Relaxed structures: P4/nmm LaSF(101) on R-3m KBiS2(10-11)

4 cells of LaSF(101) on 4 of KBiS2(10-11), with [010] along [01-1-1]; the film is strained by −0.6% and −5.0% in the plane and +2.6% along its normal. The learned potential PET-MAD placed the film on the substrate, for up to three pairs of terminations. DFT then relaxed up to 6 Å on each side of the interface, with the rest of the substrate held and the rest of the film rigid, and the same atoms of each slab alone.

The interface (24 Bi, 48 F, 24 K, 48 La and 96 S atoms), relaxed in r2SCAN+rVV10:
240
Lattice="-2.0539 7.4497 0 -14.3775 -7.4497 0 0 0 57.6" pbc="T T F"
Bi -14.417 -6.49 7.257
Bi -8.255 0.96 7.257
S -12.411 -5.127 7.884
S -6.25 2.323 7.884
S -10.175 2.418 7.934
S -1.959 2.418 7.934
K -10.344 -2.888 8.497
K -4.183 4.562 8.497
K -14.3 -2.813 8.754
K -6.085 -2.813 8.754
S -8.255 -0.59 9.355
S -2.093 6.86 9.355
S -12.3 -0.588 9.652
S -4.084 -0.588 9.652
Bi -12.217 -6.314 10.453
Bi -6.055 1.136 10.453
Bi -10.363 1.156 10.47
Bi -2.147 1.156 10.47
S -10.286 -4.527 11.297
S -4.124 2.922 11.297
S -14.372 -4.542 11.44
S -8.21 2.908 11.44
K -8.211 -2.269 12.193
K -2.049 5.181 12.193
K -12.326 -2.28 12.26
K -6.165 5.169 12.26
S -14.378 0 13.07
S -10.27 -0.001 13.07
S -6.162 -0.001 13.07
S -2.054 -0.001 13.07
Bi -14.377 -5.707 13.99
Bi -12.324 1.743 13.99
Bi -8.216 1.743 13.99
Bi -4.108 1.743 13.99
S -12.324 -3.963 14.91
S -8.216 -3.963 14.91
S -6.162 3.486 14.91
S -2.054 3.486 14.91
K -14.378 -1.699 15.746
K -10.27 -1.699 15.746
K -6.162 -1.699 15.746
K -4.108 5.751 15.746
S -14.377 -6.884 16.582
S -12.324 0.566 16.582
S -8.216 0.566 16.582
S -4.108 0.566 16.582
Bi -12.324 -5.14 17.502
Bi -10.27 2.309 17.502
Bi -6.162 2.309 17.502
Bi -2.054 2.309 17.502
S -14.378 -3.397 18.422
S -10.27 -3.397 18.422
S -8.216 4.053 18.422
S -4.108 4.053 18.422
K -12.324 -1.133 19.258
K -8.216 -1.133 19.258
K -4.108 -1.133 19.258
K -2.054 6.317 19.258
S -12.324 -6.318 20.094
S -10.27 1.132 20.094
S -6.162 1.132 20.094
S -2.054 1.132 20.094
Bi -14.378 -4.574 21.014
Bi -10.27 -4.574 21.014
Bi -8.216 2.875 21.014
Bi -4.108 2.875 21.014
S -12.324 -2.831 21.934
S -8.216 -2.831 21.934
S -6.162 4.619 21.934
S -2.054 4.619 21.934
K -2.05 -0.534 22.792
K -14.289 -0.441 22.761
K -10.295 -0.514 22.867
K -6.094 -0.547 23.009
S -8.195 1.701 23.435
S -14.35 -5.748 23.54
S -4.008 1.734 23.637
S -12.243 1.788 23.657
Bi -8.335 -3.851 24.334
Bi -6.206 3.325 24.434
Bi -12.458 -3.991 24.497
Bi -2.222 3.693 24.45
S -10.239 -2.34 25.307
S -14.286 -2.042 25.278
S -4.128 5.166 25.335
S -5.891 -2.237 25.694
S -6.675 1.745 26.708
K -2.192 7.329 26.655
K -3.916 0.3 26.845
S -12.975 -4.856 27.276
K -9.815 -4.751 27.342
K -8.765 -0.676 27.4
Bi -13.294 -2.374 27.69
Bi -6.956 3.998 27.793
S -15.584 -2.137 28.742
S -9.216 3.664 28.799
S -2.355 -0.651 29.521
S -10.145 -2.58 29.629
S -11.096 0.973 29.626
S -3.529 2.954 29.59
F -13.114 -3.381 30.248
F -5.445 -1.427 30.175
F -6.539 2.273 30.203
F -14.147 0.366 30.263
La -11.207 -4.901 30.932
La -12.229 -1.16 31.046
La -4.511 0.744 30.954
La -5.493 4.487 30.956
La -8.772 1.738 31.129
La -1.105 3.521 31.054
La -2.015 7.179 31.079
La -7.699 -2.097 31.163
F -13.647 -5.482 31.681
F -6.969 0.146 31.706
F -14.614 -1.778 31.924
F -7.929 3.888 31.907
S -8.82 -4.324 32.511
S -9.825 -0.586 32.543
S -2.117 1.25 32.507
S -3.146 4.993 32.502
S -12.035 -3.139 33.212
S -4.351 -1.215 33.201
S -13.082 0.648 33.219
S -5.37 2.499 33.188
F -15.019 -3.84 33.748
F -7.311 -1.955 33.749
F -16.039 -0.104 33.734
F -8.336 1.774 33.744
La -13.194 -5.371 34.559
La -14.216 -1.651 34.55
La -6.508 0.235 34.558
La -7.525 3.957 34.554
La -9.634 -2.535 34.733
La -1.928 -0.669 34.717
La -10.655 1.188 34.734
La -2.95 3.043 34.716
F -8.821 -0.344 35.524
F -1.119 1.518 35.524
F -9.848 3.381 35.524
F -2.146 5.243 35.524
S -10.778 -4.799 36.085
S -11.805 -1.074 36.085
S -4.103 0.788 36.085
S -5.13 4.513 36.085
S -13.986 -3.587 36.773
S -6.284 -1.725 36.773
S -15.013 0.138 36.773
S -7.311 2 36.773
F -9.273 -2.449 37.34
F -1.571 -0.587 37.34
F -10.3 1.276 37.34
F -2.598 3.138 37.34
La -8.449 -0.272 38.14
La -0.747 1.59 38.14
La -9.476 3.453 38.14
La -1.774 5.315 38.14
La -11.592 -2.999 38.3
La -3.89 -1.136 38.3
La -12.619 0.726 38.3
La -4.917 2.589 38.3
F -9.745 -4.541 39.104
F -10.772 -0.816 39.104
F -3.07 1.046 39.104
F -4.097 4.771 39.104
S -12.73 -5.271 39.666
S -13.757 -1.546 39.666
S -6.055 0.316 39.666
S -7.082 4.041 39.666
S -8.235 -2.197 40.354
S -9.262 1.528 40.354
S -1.56 3.391 40.354
S -2.587 7.116 40.354
F -11.225 -2.921 40.921
F -3.522 -1.059 40.921
F -12.252 0.804 40.921
F -4.549 2.666 40.921
La -9.374 -4.469 41.72
La -10.401 -0.744 41.72
La -2.699 1.118 41.72
La -3.726 4.843 41.72
La -13.544 -3.471 41.881
La -5.842 -1.608 41.881
La -14.571 0.254 41.881
La -6.869 2.117 41.881
F -11.697 -5.013 42.685
F -12.724 -1.288 42.685
F -5.022 0.574 42.685
F -6.049 4.299 42.685
S -14.682 -5.743 43.247
S -15.709 -2.018 43.247
S -8.006 -0.156 43.247
S -9.033 3.569 43.247
S -10.187 -2.668 43.934
S -2.485 -0.806 43.934
S -11.214 1.056 43.934
S -3.512 2.919 43.934
F -13.176 -3.393 44.502
F -5.474 -1.53 44.502
F -14.203 0.332 44.502
F -6.501 2.194 44.502
La -11.304 -4.923 45.294
La -12.331 -1.199 45.294
La -4.629 0.664 45.294
La -5.656 4.389 45.294
La -7.799 -2.113 45.479
La -8.826 1.612 45.479
La -1.124 3.474 45.479
La -2.151 7.199 45.479
F -13.619 -5.503 46.274
F -14.646 -1.778 46.274
F -6.944 0.084 46.274
F -7.971 3.809 46.274
S -8.88 -4.363 46.869
S -9.907 -0.639 46.869
S -2.205 1.224 46.869
S -3.232 4.949 46.869
S -12.087 -3.132 47.47
S -4.385 -1.27 47.47
S -13.114 0.592 47.47
S -5.412 2.455 47.47
F -14.994 -3.853 48.226
F -7.292 -1.991 48.226
F -16.021 -0.129 48.226
F -8.319 1.734 48.226
La -13.164 -5.381 48.817
La -14.191 -1.656 48.817
La -6.489 0.206 48.817
La -7.516 3.931 48.817
La -9.749 -2.583 49.169
La -2.047 -0.721 49.169
La -10.776 1.141 49.169
La -3.074 3.004 49.169
F -8.683 -0.349 49.867
F -0.98 1.513 49.867
F -9.71 3.375 49.867
F -2.007 5.238 49.867
S -10.907 -4.882 50.35
S -11.934 -1.157 50.35
S -4.232 0.705 50.35
S -5.259 4.43 50.35

The strained slab of P4/nmm LaSF(101) alone (48 F, 48 La and 48 S atoms), relaxed in r2SCAN+rVV10:
144
Lattice="-2.0539 7.4497 0 -14.3775 -7.4497 0 0 0 34.56" pbc="T T F"
S -9.977 -2.555 6.95
S -11.005 1.17 6.95
S -3.304 3.031 6.95
S -2.275 -0.693 6.951
F -13.209 -3.367 7.425
F -5.508 -1.505 7.423
F -14.239 0.36 7.424
F -6.538 2.223 7.422
La -11.126 -4.856 8.132
La -12.152 -1.132 8.132
La -4.45 0.729 8.132
La -5.478 4.455 8.132
La -7.713 -2.061 8.479
La -8.74 1.665 8.478
La -1.039 3.526 8.478
La -2.064 7.252 8.479
F -14.625 -1.73 9.05
F -6.923 0.133 9.05
F -13.599 -5.453 9.052
F -7.951 3.858 9.055
S -8.794 -4.311 9.82
S -9.82 -0.586 9.82
S -2.119 1.276 9.82
S -3.145 5 9.82
S -12.022 -3.085 10.425
S -4.319 -1.222 10.425
S -13.049 0.64 10.424
S -5.346 2.502 10.425
F -14.982 -3.808 11.024
F -7.28 -1.945 11.024
F -16.009 -0.084 11.024
F -8.307 1.779 11.024
La -13.121 -5.341 11.819
La -14.148 -1.617 11.818
La -6.445 0.246 11.819
La -7.473 3.97 11.818
La -9.597 -2.521 12.008
La -1.895 -0.659 12.008
La -10.624 1.204 12.008
La -2.922 3.066 12.008
F -8.768 -0.328 12.796
F -1.066 1.535 12.796
F -9.795 3.397 12.796
F -2.093 5.26 12.796
S -10.726 -4.783 13.357
S -11.753 -1.058 13.357
S -4.051 0.805 13.357
S -5.078 4.529 13.357
S -13.934 -3.57 14.045
S -6.231 -1.708 14.045
S -14.96 0.154 14.045
S -7.258 2.017 14.045
F -9.221 -2.432 14.612
F -1.518 -0.57 14.612
F -10.248 1.292 14.612
F -2.545 3.155 14.612
La -8.397 -0.256 15.412
La -0.695 1.607 15.412
La -9.424 3.469 15.412
La -1.722 5.332 15.412
La -11.54 -2.982 15.572
La -3.838 -1.12 15.572
La -12.567 0.743 15.572
La -4.865 2.605 15.572
F -9.693 -4.524 16.377
F -10.72 -0.8 16.377
F -3.018 1.063 16.377
F -4.045 4.788 16.377
S -12.678 -5.255 16.938
S -13.704 -1.53 16.938
S -6.002 0.333 16.938
S -7.029 4.058 16.938
S -8.183 -2.18 17.626
S -9.21 1.545 17.626
S -1.508 3.407 17.626
S -2.535 7.132 17.626
F -11.172 -2.904 18.193
F -3.47 -1.042 18.193
F -12.199 0.82 18.193
F -4.497 2.683 18.193
La -9.322 -4.452 18.993
La -10.348 -0.727 18.993
La -2.646 1.135 18.993
La -3.673 4.86 18.993
La -13.492 -3.454 19.153
La -5.789 -1.591 19.153
La -14.519 0.271 19.153
La -6.816 2.133 19.153
F -11.645 -4.996 19.957
F -12.672 -1.272 19.957
F -4.969 0.591 19.957
F -5.996 4.316 19.957
S -14.629 -5.726 20.519
S -15.656 -2.002 20.519
S -7.954 -0.139 20.519
S -8.981 3.586 20.519
S -10.134 -2.652 21.206
S -2.432 -0.789 21.206
S -11.162 1.073 21.206
S -3.459 2.935 21.206
F -13.124 -3.376 21.774
F -5.422 -1.514 21.774
F -14.151 0.348 21.774
F -6.449 2.211 21.774
La -11.252 -4.907 22.566
La -12.279 -1.182 22.566
La -4.577 0.68 22.566
La -5.604 4.405 22.566
La -7.747 -2.097 22.751
La -8.774 1.628 22.751
La -1.072 3.491 22.751
La -2.099 7.215 22.751
F -13.567 -5.487 23.547
F -14.594 -1.762 23.547
F -6.891 0.101 23.547
F -7.918 3.825 23.547
S -8.828 -4.347 24.142
S -9.855 -0.622 24.142
S -2.152 1.24 24.142
S -3.179 4.965 24.142
S -12.034 -3.116 24.742
S -4.332 -1.253 24.742
S -13.061 0.609 24.742
S -5.359 2.471 24.742
F -14.941 -3.837 25.498
F -7.239 -1.974 25.498
F -15.968 -0.112 25.498
F -8.266 1.75 25.498
La -13.112 -5.364 26.089
La -14.139 -1.639 26.089
La -6.437 0.223 26.089
La -7.464 3.948 26.089
La -9.697 -2.567 26.441
La -1.995 -0.705 26.441
La -10.724 1.158 26.441
La -3.022 3.02 26.441
F -8.63 -0.333 27.14
F -0.928 1.53 27.14
F -9.657 3.392 27.14
F -1.955 5.254 27.14
S -10.855 -4.865 27.622
S -11.882 -1.141 27.622
S -4.18 0.722 27.622
S -5.207 4.447 27.622
